Relaxed structures from a DFT study of Zr on Al's site at the antiphase boundary on (110) in AlAs (F-43m)

They can include metastable forms and reference structures, such as a clean host or a free molecule. Learned potentials proposed many of the starting structures, and made any amorphous part.

A guest at one site (Al107As108Zr, charge +1), relaxed in r2SCAN:
216
Lattice="0 11.3577 0 -12.0466 0 0 0 0 36.3408" pbc="T T T"
Al -10.038 3.06 0.882
Al -6.024 3.055 0.881
Al -2.009 3.06 0.882
As -8.029 4.474 0.874
As -4.018 4.474 0.874
As 0 4.476 0.88
Al -10.036 8.742 0.884
Al -6.024 8.747 0.878
Al -2.011 8.741 0.884
As -8.033 10.161 0.875
As -4.015 10.16 0.875
As 0 10.158 0.882
Al -8.025 0.217 2.868
Al -4.022 0.217 2.868
Al 0 0.235 2.86
As -10.033 1.637 2.916
As -6.024 1.636 2.912
As -2.014 1.637 2.916
Al -8.016 5.907 2.853
Al -4.031 5.908 2.853
Al 0 5.902 2.866
As -10.032 7.309 2.901
As -6.024 7.336 2.903
As -2.015 7.309 2.901
As 0 10.068 4.824
Al -10.014 3.132 4.867
Al -6.024 3.076 4.906
Al -2.034 3.132 4.867
As -8.007 4.513 4.858
As -4.04 4.513 4.858
As 0 4.493 4.87
Al -9.987 8.706 4.92
Al -6.023 8.749 4.92
Al -2.061 8.706 4.92
As -8.027 10.167 4.873
As -4.02 10.167 4.873
Zr -0.001 0.244 6.899
As -6.023 1.557 6.89
As -9.866 1.679 6.903
As -2.181 1.68 6.902
As -10.03 7.2 6.895
As -6.023 7.225 6.894
As -2.017 7.2 6.895
Al -7.978 0.053 6.99
Al -4.069 0.053 6.991
Al -8.019 5.75 6.985
Al -4.028 5.75 6.985
Al 0 5.756 6.978
Al -8.008 4.191 8.989
Al -4.039 4.191 8.989
Al 0 4.198 8.978
Al -8.024 9.844 8.986
Al -4.023 9.844 8.986
Al -0.001 9.762 9.034
As -10.033 2.741 9.112
As -6.024 2.699 9.069
As -2.014 2.741 9.113
As -10.014 8.361 9.061
As -6.023 8.381 9.066
As -2.034 8.36 9.062
Al -6.024 1.173 11.042
Al -10.031 6.846 11.049
Al -2.016 6.845 11.049
Al -6.024 6.863 11.048
Al -10.03 1.166 11.057
Al -2.017 1.166 11.057
As -4.025 5.45 11.093
As -8.022 5.45 11.093
As 0 5.453 11.085
As -8.028 11.122 11.08
As -4.019 11.122 11.081
As 0 11.131 11.077
As -10.039 2.618 13.041
As -6.024 2.611 13.038
As -2.008 2.618 13.041
As -10.038 8.297 13.035
As -6.024 8.3 13.043
As -2.009 8.297 13.035
Al -8.027 4.03 13.085
Al -4.02 4.03 13.085
Al 0 4.033 13.081
Al -8.031 9.712 13.084
Al -4.016 9.712 13.084
Al 0 9.709 13.084
Al -10.039 1.195 15.067
Al -6.024 1.194 15.065
Al -2.008 1.195 15.067
As -8.031 5.457 15.071
As -4.016 5.457 15.071
As 0 5.457 15.069
Al -10.039 6.874 15.062
Al -6.024 6.874 15.065
Al -2.008 6.874 15.062
As -8.032 11.137 15.071
As -4.015 11.137 15.071
As 0 11.136 15.07
As -10.039 2.618 17.07
As -6.024 2.617 17.069
As -2.008 2.618 17.07
Al -8.031 4.036 17.076
Al -4.016 4.036 17.076
Al 0 4.036 17.075
As -10.039 8.295 17.068
As -6.023 8.296 17.07
As -2.008 8.295 17.068
Al -8.031 9.714 17.075
Al -4.016 9.714 17.075
Al 0 9.713 17.075
Al -10.039 1.196 19.088
Al -6.023 1.196 19.087
Al -2.008 1.196 19.088
As -8.031 5.459 19.067
As -4.016 5.459 19.067
As 0 5.459 19.067
Al -10.039 6.875 19.087
Al -6.023 6.875 19.088
Al -2.008 6.875 19.087
As -8.031 11.137 19.067
As -4.016 11.137 19.067
As 0 11.137 19.066
As -10.039 2.619 21.1
As -6.024 2.619 21.099
As -2.008 2.619 21.1
Al -8.031 4.034 21.067
Al -4.016 4.034 21.067
Al 0 4.034 21.066
As -10.039 8.298 21.099
As -6.024 8.298 21.1
As -2.008 8.298 21.099
Al -8.031 9.713 21.067
Al -4.016 9.713 21.067
Al 0 9.713 21.066
Al -10.039 1.177 23.104
Al -6.024 1.177 23.104
Al -2.008 1.177 23.104
As -8.031 5.453 23.053
As -4.016 5.453 23.053
As 0 5.453 23.053
Al -10.039 6.856 23.104
Al -6.024 6.855 23.104
Al -2.008 6.856 23.104
As -8.031 11.131 23.053
As -4.016 11.131 23.053
As 0 11.131 23.053
As -10.039 2.714 25.063
As -6.024 2.714 25.062
As -2.008 2.714 25.063
As -10.039 8.393 25.063
As -6.024 8.393 25.063
As -2.008 8.393 25.063
Al -8.031 4.172 25.155
Al -4.016 4.172 25.155
Al 0 4.172 25.155
Al -8.031 9.851 25.155
Al -4.016 9.851 25.155
Al 0 9.851 25.155
Al -8.031 0.085 27.132
Al -4.016 0.085 27.132
Al 0 0.085 27.133
Al -8.031 5.764 27.132
Al -4.016 5.764 27.132
Al 0 5.764 27.132
As -10.039 1.543 27.225
As -6.024 1.543 27.225
As -2.008 1.543 27.225
As -10.039 7.222 27.225
As -6.024 7.222 27.225
As -2.008 7.222 27.225
Al -10.039 3.08 29.182
Al -6.024 3.08 29.182
Al -2.008 3.08 29.182
As -8.031 4.483 29.234
As -4.016 4.483 29.234
As 0 4.483 29.235
Al -10.039 8.759 29.182
Al -6.024 8.759 29.181
Al -2.008 8.759 29.182
As -8.031 10.162 29.234
As -4.016 10.162 29.234
As 0 10.162 29.236
Al -8.031 0.222 31.22
Al -4.016 0.222 31.22
Al 0 0.223 31.222
As -10.039 1.638 31.189
As -6.024 1.638 31.188
As -2.008 1.638 31.189
Al -8.031 5.902 31.219
Al -4.016 5.902 31.219
Al 0 5.902 31.22
As -10.039 7.317 31.189
As -6.024 7.317 31.188
As -2.008 7.317 31.189
Al -10.039 3.062 33.198
Al -6.024 3.061 33.198
Al -2.008 3.062 33.198
As -8.031 4.478 33.22
As -4.016 4.478 33.22
As 0 4.478 33.222
Al -10.039 8.738 33.2
Al -6.024 8.739 33.198
Al -2.008 8.738 33.2
As -8.032 10.155 33.221
As -4.015 10.155 33.221
As 0 10.155 33.224
Al -8.032 0.222 35.209
Al -4.015 0.222 35.209
Al 0 0.224 35.212
As -10.039 1.641 35.219
As -6.024 1.638 35.216
As -2.008 1.641 35.219
Al -8.031 5.899 35.211
Al -4.016 5.899 35.211
Al 0 5.899 35.214
As -10.04 7.319 35.221
As -6.024 7.319 35.219
As -2.007 7.319 35.221

A guest at one site (Al107As108Zr, charge +1), relaxed in r2SCAN:
216
Lattice="0 11.3577 0 -12.0466 0 0 0 0 36.3408" pbc="T T T"
Al -10.045 3.091 0.897
Al -6.024 3.115 0.906
Al -2.002 3.091 0.897
As -8.045 4.524 0.905
As -4.002 4.524 0.905
As 0 4.518 0.902
Al -10.053 8.78 0.927
Al -6.024 8.78 0.88
Al -1.994 8.78 0.927
As -8.036 10.185 0.885
As -4.011 10.185 0.885
As 0 10.212 1.001
Al -8.025 0.241 2.876
Al -4.022 0.241 2.876
As -10.039 1.646 2.912
As -2.008 1.645 2.911
As -6.023 1.658 2.908
Al -8.046 5.979 2.879
Al -4 5.979 2.879
Al 0 5.963 2.88
As -6.023 7.36 2.899
As -10.064 7.406 2.986
As -1.983 7.406 2.986
Al 0 0.227 3.073
Al -10.008 3.157 4.824
Al -2.039 3.158 4.823
As -8.002 4.529 4.844
As -4.045 4.53 4.844
Al -6.023 3.087 4.895
As 0 4.504 4.852
Al -6.023 8.756 4.912
As -8.027 10.167 4.864
As -4.02 10.167 4.864
Al -10.108 8.87 5.006
Al -1.938 8.87 5.006
As 0 10.407 5.301
As -9.852 1.612 6.773
As -2.193 1.613 6.773
As -6.023 1.556 6.88
Al 0 5.766 6.949
As -10.027 7.205 6.867
As -6.023 7.221 6.888
As -2.019 7.205 6.868
Al -7.961 0.037 6.969
Al -4.084 0.037 6.969
Al -8.024 5.756 6.957
Al -4.022 5.756 6.957
Zr 0 0.662 7.771
Al -8.008 4.178 8.948
Al -4.039 4.178 8.948
Al 0 4.182 8.924
Al -0.002 9.551 8.92
As -10.044 2.675 9.011
As -2.002 2.675 9.011
Al -8.024 9.83 8.971
Al -4.023 9.83 8.971
As -6.023 2.689 9.054
As -9.973 8.288 9.065
As -2.076 8.286 9.066
As -6.024 8.368 9.061
As 0 11.13 10.904
Al -10.01 1.155 11.017
Al -6.023 1.164 11.029
Al -2.037 1.155 11.017
Al -10.024 6.79 11.041
Al -6.023 6.829 11.024
Al -2.023 6.789 11.042
As -8.018 5.4 11.074
As -4.029 5.4 11.074
As 0 5.402 11.057
As -8.021 11.103 11.066
As -4.026 11.103 11.066
As -10.041 2.592 13.012
As -6.024 2.583 13.037
As -2.007 2.592 13.012
As -10.042 8.282 12.998
As -6.024 8.27 13.02
As -2.005 8.282 12.998
Al 0 9.7 12.982
Al -8.024 4.001 13.075
Al -4.024 4.001 13.075
Al 0 4.005 13.064
Al -8.027 9.691 13.066
Al -4.02 9.69 13.066
Al -10.039 1.172 15.041
Al -2.009 1.172 15.041
As 0 5.441 15.046
Al -10.046 6.867 15.041
Al -2.002 6.867 15.041
As -0.001 11.111 14.997
Al -6.024 1.169 15.061
As -8.038 5.445 15.051
As -4.01 5.445 15.051
Al -6.024 6.856 15.051
As -8.033 11.112 15.057
As -4.015 11.112 15.057
As -10.041 2.601 17.045
As -2.007 2.601 17.045
Al -0.001 9.703 17.033
As -6.024 2.607 17.056
Al -8.035 4.025 17.061
Al -4.013 4.025 17.061
Al -0.001 4.024 17.059
As -10.041 8.282 17.05
As -6.024 8.279 17.056
As -2.007 8.282 17.05
Al -8.032 9.699 17.067
Al -4.016 9.699 17.067
As -0.001 11.126 19.034
Al -10.04 1.188 19.073
Al -6.024 1.191 19.081
Al -2.008 1.188 19.073
As -8.034 5.449 19.054
As -4.014 5.449 19.054
As -0.001 5.447 19.052
Al -10.042 6.867 19.077
Al -6.024 6.864 19.08
Al -2.007 6.867 19.077
As -8.031 11.129 19.055
As -4.017 11.129 19.055
As -10.041 2.613 21.088
As -6.024 2.616 21.093
As -2.008 2.613 21.087
Al -8.033 4.031 21.062
Al -4.015 4.031 21.062
Al -0.001 4.03 21.061
As -10.04 8.294 21.088
As -6.024 8.293 21.091
As -2.008 8.294 21.088
Al -8.032 9.71 21.062
Al -4.017 9.71 21.062
Al -0.001 9.712 21.05
As -8.033 5.453 23.049
As -4.015 5.453 23.049
As -0.001 5.452 23.048
As -8.032 11.131 23.049
As -4.016 11.131 23.049
As -0.001 11.129 23.044
Al -10.04 1.178 23.102
Al -6.024 1.179 23.105
Al -2.008 1.178 23.102
Al -10.041 6.859 23.103
Al -6.024 6.856 23.104
Al -2.008 6.859 23.103
As -10.041 2.718 25.062
As -6.024 2.721 25.064
As -2.008 2.718 25.062
As -10.04 8.399 25.064
As -6.024 8.398 25.063
As -2.008 8.399 25.064
Al -8.033 4.179 25.158
Al -4.015 4.179 25.158
Al -0.001 4.179 25.157
Al -8.031 9.858 25.158
Al -4.017 9.858 25.158
Al -0.001 9.859 25.158
Al -8.031 0.097 27.137
Al -4.017 0.097 27.137
Al -0.001 0.094 27.144
Al -8.033 5.775 27.138
Al -4.015 5.775 27.138
Al -0.001 5.775 27.137
As -10.04 1.555 27.231
As -6.024 1.557 27.232
As -2.008 1.555 27.231
As -10.04 7.236 27.233
As -6.024 7.233 27.23
As -2.008 7.236 27.233
Al -10.041 3.096 29.192
Al -6.024 3.099 29.193
Al -2.007 3.096 29.192
As -8.034 4.502 29.246
As -4.014 4.502 29.246
As -0.001 4.503 29.245
Al -10.04 8.776 29.196
Al -6.024 8.775 29.19
Al -2.008 8.776 29.196
As -8.031 10.18 29.244
As -4.017 10.18 29.244
As -0.001 10.182 29.258
Al -8.031 0.244 31.232
Al -4.017 0.244 31.232
As -10.041 1.658 31.203
As -6.024 1.662 31.203
As -2.007 1.658 31.203
Al -8.034 5.924 31.234
Al -4.014 5.924 31.234
Al -0.001 5.926 31.234
As -10.04 7.344 31.211
As -6.024 7.338 31.199
As -2.007 7.344 31.211
Al -0.001 0.241 31.255
Al -10.042 3.086 33.213
Al -6.024 3.091 33.215
Al -2.005 3.086 33.213
As -8.035 4.505 33.239
As -4.012 4.505 33.239
As 0 4.506 33.237
Al -10.041 8.769 33.229
Al -6.024 8.765 33.211
Al -2.006 8.769 33.229
As -8.03 10.185 33.238
As -4.017 10.185 33.238
As 0 10.189 33.277
Al -8.03 0.257 35.229
Al -4.017 0.257 35.229
As -10.042 1.67 35.237
As -6.024 1.683 35.242
As -2.006 1.67 35.236
Al -8.038 5.932 35.231
Al -4.009 5.932 35.231
Al 0 5.931 35.231
As -6.024 7.343 35.228
Al 0 0.248 35.292
As -10.044 7.356 35.255
As -2.003 7.356 35.255

A guest at one site (Al107As108Zr, charge +1), relaxed in r2SCAN:
216
Lattice="0 11.3577 0 -12.0466 0 0 0 0 36.3408" pbc="T T T"
Al -10.04 3.087 0.834
Al -6.018 3.062 0.887
Al -2.015 3.062 0.887
As -8.026 4.485 0.874
As -4.017 4.485 0.882
As -0.008 4.485 0.874
Al -10.04 8.747 0.883
Al -6.014 8.746 0.877
Al -2.02 8.746 0.877
As -8.026 10.156 0.867
As -4.017 10.172 0.876
As -0.007 10.156 0.867
As -10.04 1.602 2.833
Al -8.022 5.946 2.832
Al -0.012 5.946 2.832
Al -8 0.194 2.868
Al -4.017 0.213 2.883
Al -0.033 0.194 2.868
As -6.02 1.643 2.918
As -2.013 1.643 2.918
Al -4.017 5.907 2.872
As -10.04 7.337 2.918
As -6.012 7.343 2.912
As -2.021 7.343 2.912
Al -5.983 3.062 4.93
Al -2.05 3.062 4.93
As -4.017 4.504 4.88
As -7.944 4.558 4.863
As -0.09 4.558 4.863
Al -10.04 8.761 4.933
Al -6.025 8.759 4.935
Al -2.009 8.758 4.935
As -12.044 10.17 4.885
As -8.036 10.17 4.885
As -4.017 10.165 4.887
Zr -10.04 3.04 5.003
As -6.019 1.553 6.906
As -2.014 1.553 6.906
As -10.04 7.231 6.899
As -6.019 7.23 6.91
As -2.014 7.23 6.91
Al -7.978 0.04 7.014
Al -0.055 0.04 7.014
Al -4.017 0.08 6.996
Al -8.028 5.78 7.027
Al -4.017 5.758 7.003
Al -0.006 5.78 7.027
As -10.04 1.45 7.101
Al -8.025 4.172 9.001
Al -4.017 4.178 8.988
Al -0.008 4.172 9.001
Al -8.015 9.831 9.008
Al -0.019 9.831 9.008
Al -4.017 9.86 8.988
As -6.022 2.713 9.076
As -2.012 2.714 9.076
As -10.04 8.396 9.068
As -6.01 8.382 9.084
As -2.024 8.382 9.084
As -10.04 2.726 9.177
Al -6.023 1.18 11.049
Al -2.011 1.18 11.049
Al -10.04 6.863 11.046
Al -10.04 1.166 11.109
As -4.017 5.444 11.091
As -8.032 5.458 11.09
As -0.002 5.458 11.09
Al -6.017 6.854 11.055
Al -2.016 6.854 11.055
As -8.029 11.13 11.09
As -4.017 11.134 11.087
As -0.005 11.13 11.09
As -6.026 2.622 13.043
As -2.008 2.622 13.043
As -10.04 8.303 13.041
As -6.022 8.301 13.045
As -2.012 8.301 13.045
As -10.04 2.629 13.075
Al -8.03 4.041 13.09
Al -4.017 4.034 13.089
Al -0.004 4.041 13.09
Al -8.03 9.714 13.088
Al -4.017 9.719 13.086
Al -0.004 9.714 13.088
Al -10.04 1.198 15.087
Al -6.025 1.2 15.068
Al -2.008 1.2 15.068
As -8.031 5.466 15.077
As -4.017 5.462 15.076
As -0.002 5.466 15.077
Al -10.04 6.88 15.067
Al -6.023 6.88 15.07
Al -2.011 6.88 15.07
As -8.032 11.14 15.077
As -4.017 11.143 15.075
As -0.002 11.14 15.077
As -10.04 2.625 17.085
As -6.025 2.623 17.073
As -2.009 2.623 17.073
Al -8.032 4.042 17.08
Al -4.017 4.041 17.079
Al -0.002 4.042 17.08
As -10.04 8.302 17.073
As -6.023 8.302 17.075
As -2.01 8.302 17.075
Al -8.032 9.719 17.08
Al -4.017 9.721 17.078
Al -0.002 9.719 17.08
Al -10.04 1.202 19.097
Al -6.025 1.202 19.09
Al -2.009 1.202 19.09
As -8.032 5.466 19.071
As -4.017 5.464 19.071
As -0.002 5.466 19.071
Al -10.04 6.881 19.09
Al -6.024 6.881 19.091
Al -2.01 6.881 19.091
As -8.032 11.143 19.071
As -4.017 11.145 19.071
As -0.001 11.143 19.071
As -10.04 2.627 21.106
As -6.025 2.626 21.103
As -2.009 2.626 21.103
Al -8.032 4.041 21.069
Al -4.017 4.04 21.069
Al -0.001 4.041 21.069
As -10.04 8.305 21.102
As -6.024 8.305 21.103
As -2.009 8.305 21.103
Al -8.032 9.719 21.069
Al -4.017 9.72 21.069
Al -0.001 9.719 21.069
Al -10.04 1.183 23.107
Al -6.025 1.183 23.105
Al -2.009 1.183 23.105
As -8.032 5.46 23.056
As -4.017 5.459 23.056
As -0.001 5.46 23.056
Al -10.04 6.862 23.105
Al -6.024 6.862 23.106
Al -2.009 6.862 23.106
As -8.032 11.138 23.056
As -4.017 11.139 23.056
As -0.001 11.138 23.056
As -10.04 2.721 25.064
As -6.025 2.721 25.064
As -2.009 2.721 25.064
As -10.04 8.4 25.064
As -6.024 8.4 25.064
As -2.009 8.4 25.064
Al -8.032 4.179 25.155
Al -4.017 4.179 25.156
Al -0.001 4.179 25.155
Al -8.032 9.857 25.156
Al -4.017 9.858 25.155
Al -0.001 9.857 25.156
Al -8.032 0.093 27.131
Al -4.017 0.093 27.132
Al -0.001 0.093 27.131
Al -8.032 5.772 27.131
Al -4.017 5.771 27.132
Al -0.001 5.772 27.131
As -10.04 1.55 27.225
As -6.025 1.55 27.226
As -2.009 1.55 27.226
As -10.04 7.229 27.226
As -6.024 7.229 27.226
As -2.009 7.229 27.226
Al -10.04 3.088 29.177
Al -6.025 3.087 29.181
Al -2.009 3.087 29.181
As -8.032 4.49 29.234
As -4.017 4.49 29.235
As -0.001 4.49 29.234
Al -10.04 8.766 29.181
Al -6.024 8.766 29.18
Al -2.01 8.766 29.18
As -8.032 10.168 29.234
As -4.017 10.17 29.235
As -0.001 10.168 29.234
Al -8.032 0.229 31.218
Al -4.017 0.23 31.219
Al -0.002 0.229 31.218
As -10.04 1.643 31.181
As -6.025 1.644 31.189
As -2.009 1.644 31.189
Al -8.032 5.911 31.217
Al -4.017 5.909 31.218
Al -0.002 5.911 31.216
As -10.04 7.325 31.189
As -6.024 7.324 31.188
As -2.01 7.324 31.188
Al -10.04 3.071 33.183
Al -6.025 3.068 33.197
Al -2.009 3.068 33.197
As -8.032 4.485 33.217
As -4.017 4.483 33.22
As -0.002 4.485 33.217
Al -10.04 8.746 33.199
Al -6.023 8.746 33.197
Al -2.01 8.746 33.197
As -8.032 10.162 33.22
As -4.017 10.164 33.221
As -0.002 10.162 33.22
Al -8.028 0.229 35.207
Al -4.017 0.231 35.21
Al -0.006 0.229 35.207
As -10.04 1.644 35.198
As -6.024 1.65 35.219
As -2.01 1.65 35.219
Al -8.03 5.909 35.205
Al -4.017 5.901 35.211
Al -0.004 5.909 35.205
As -10.04 7.325 35.22
As -6.021 7.324 35.217
As -2.012 7.324 35.216

A guest at one site (Al107As108Zr, charge +1), relaxed in r2SCAN:
216
Lattice="0 11.3577 0 -12.0466 0 0 0 0 36.3408" pbc="T T T"
As -12.045 10.081 0.798
Al -6.022 3.048 0.886
Al -10.023 3.091 0.852
Al -2.021 3.091 0.852
As -12.045 4.481 0.882
As -8.014 4.489 0.874
As -4.031 4.488 0.874
Al -9.998 8.691 0.882
Al -6.022 8.726 0.89
Al -2.046 8.691 0.882
As -8.027 10.153 0.877
As -4.017 10.153 0.877
Zr -12.044 0.226 2.917
Al -7.986 0.191 2.886
Al -4.057 0.191 2.887
As -6.021 1.645 2.925
As -9.925 1.722 2.928
As -2.117 1.721 2.928
Al -12.045 5.892 2.887
Al -8.02 5.894 2.883
Al -4.024 5.893 2.883
As -10.034 7.304 2.92
As -6.022 7.321 2.921
As -2.011 7.304 2.921
Al -6.022 3.073 4.947
As -12.045 4.489 4.887
As -8.009 4.506 4.894
As -4.034 4.506 4.894
Al -6.022 8.747 4.939
As -8.027 10.161 4.892
As -4.018 10.161 4.892
Al -10.015 3.121 4.981
Al -2.027 3.121 4.981
Al -9.985 8.697 4.954
Al -2.06 8.697 4.954
As 0.001 10.051 4.996
As -10.028 1.55 6.905
As -6.022 1.543 6.904
As -2.015 1.549 6.904
As -10.025 7.196 6.922
As -6.022 7.234 6.912
As -2.02 7.196 6.922
Al -12.045 0.114 7.042
Al -8.024 0.08 7.003
Al -4.019 0.08 7.003
Al -8.008 5.756 7.016
Al -4.037 5.756 7.015
Al 0.001 5.755 7.003
Al -8.023 4.165 8.991
Al -4.023 4.165 8.99
Al 0 4.171 8.986
Al -12.044 9.846 8.998
Al -8.027 9.854 8.986
Al -4.015 9.855 8.986
As -10.037 2.714 9.074
As -6.023 2.701 9.075
As -2.009 2.714 9.073
As -10.034 8.394 9.069
As -6.021 8.398 9.076
As -2.008 8.394 9.069
Al -10.036 1.177 11.041
Al -6.023 1.171 11.044
Al -2.009 1.177 11.041
Al -10.038 6.858 11.04
Al -6.022 6.858 11.04
Al -2.005 6.858 11.04
As -12.045 5.454 11.078
As -8.03 5.455 11.079
As -4.013 5.455 11.079
As -8.032 11.13 11.082
As -4.013 11.13 11.083
As 0.001 11.133 11.085
As -10.038 2.623 13.033
As -6.022 2.622 13.033
As -2.006 2.623 13.034
As -10.038 8.299 13.035
As -6.022 8.3 13.035
As -2.006 8.299 13.036
Al -12.045 4.038 13.075
Al -8.03 4.038 13.075
Al -4.014 4.038 13.075
Al -12.045 9.713 13.08
Al -8.03 9.713 13.078
Al -4.014 9.713 13.078
Al -10.037 1.199 15.056
Al -6.022 1.199 15.056
Al -2.007 1.199 15.056
As -12.045 5.46 15.066
As -8.03 5.46 15.066
As -4.014 5.46 15.066
Al -10.038 6.876 15.057
Al -6.022 6.877 15.057
Al -2.006 6.876 15.057
As -12.045 11.141 15.067
As -8.03 11.14 15.066
As -4.014 11.14 15.066
As -10.037 2.62 17.064
As -6.022 2.62 17.064
As -2.006 2.62 17.064
Al -12.045 4.038 17.067
Al -8.03 4.038 17.067
Al -4.014 4.038 17.067
As -10.037 8.299 17.064
As -6.022 8.299 17.064
As -2.006 8.299 17.064
Al -12.045 9.717 17.068
Al -8.03 9.718 17.067
Al -4.014 9.718 17.067
Al -10.037 1.198 19.079
Al -6.022 1.198 19.079
Al -2.006 1.198 19.079
As -12.045 5.461 19.061
As -8.029 5.461 19.061
As -4.014 5.461 19.061
Al -10.037 6.877 19.079
Al -6.022 6.877 19.079
Al -2.006 6.877 19.079
As -12.045 11.14 19.061
As -8.03 11.14 19.062
As -4.014 11.14 19.062
As -10.037 2.621 21.093
As -6.022 2.621 21.093
As -2.006 2.621 21.093
Al -12.045 4.036 21.058
Al -8.029 4.036 21.058
Al -4.014 4.036 21.058
As -10.037 8.3 21.093
As -6.022 8.3 21.093
As -2.006 8.3 21.093
Al -12.045 9.715 21.058
Al -8.03 9.715 21.058
Al -4.014 9.715 21.058
As -12.045 5.454 23.047
As -8.029 5.454 23.047
As -4.014 5.454 23.047
As -12.045 11.133 23.046
As -8.03 11.132 23.047
As -4.014 11.132 23.047
Al -10.037 1.178 23.094
Al -6.022 1.177 23.095
Al -2.006 1.178 23.094
Al -10.037 6.857 23.095
Al -6.022 6.857 23.095
Al -2.006 6.857 23.095
As -10.037 2.715 25.055
As -6.022 2.714 25.056
As -2.006 2.715 25.055
Al -12.045 4.172 25.146
Al -8.029 4.172 25.145
Al -4.014 4.172 25.145
As -10.037 8.394 25.056
As -6.022 8.394 25.056
As -2.006 8.394 25.056
Al -12.045 9.851 25.144
Al -8.03 9.851 25.146
Al -4.014 9.851 25.146
Al -12.045 0.086 27.12
Al -8.03 0.085 27.123
Al -4.014 0.085 27.123
Al -12.045 5.763 27.123
Al -8.029 5.764 27.122
Al -4.015 5.764 27.122
As -10.037 1.543 27.218
As -6.022 1.543 27.218
As -2.006 1.543 27.218
As -10.037 7.221 27.217
As -6.022 7.222 27.217
As -2.007 7.221 27.217
Al -10.037 3.08 29.171
Al -6.022 3.079 29.172
Al -2.006 3.08 29.171
As -12.045 4.483 29.228
As -8.029 4.482 29.227
As -4.014 4.482 29.227
Al -10.037 8.756 29.172
Al -6.022 8.757 29.172
Al -2.007 8.756 29.172
As -12.045 10.158 29.223
As -8.03 10.16 29.227
As -4.014 10.16 29.227
Al -12.045 0.223 31.201
Al -8.03 0.22 31.21
Al -4.014 0.22 31.21
As -10.037 1.636 31.18
As -6.022 1.633 31.18
As -2.007 1.636 31.18
Al -12.045 5.899 31.213
Al -8.029 5.899 31.211
Al -4.015 5.899 31.211
As -10.037 7.314 31.183
As -6.022 7.315 31.182
As -2.007 7.314 31.183
Al -10.036 3.058 33.188
Al -6.022 3.05 33.19
Al -2.008 3.058 33.187
As -12.045 4.473 33.217
As -8.027 4.47 33.212
As -4.017 4.47 33.212
Al -10.033 8.736 33.19
Al -6.022 8.738 33.19
Al -2.011 8.736 33.19
As -12.045 10.15 33.202
As -8.03 10.155 33.215
As -4.014 10.155 33.215
Al -12.045 0.233 35.171
Al -8.025 0.213 35.208
Al -4.019 0.213 35.208
As -10.032 1.637 35.215
As -6.022 1.635 35.217
As -2.012 1.637 35.215
Al -12.045 5.893 35.208
Al -8.016 5.892 35.199
Al -4.026 5.892 35.199
As -10.029 7.302 35.204
As -6.021 7.323 35.212
As -2.013 7.302 35.205
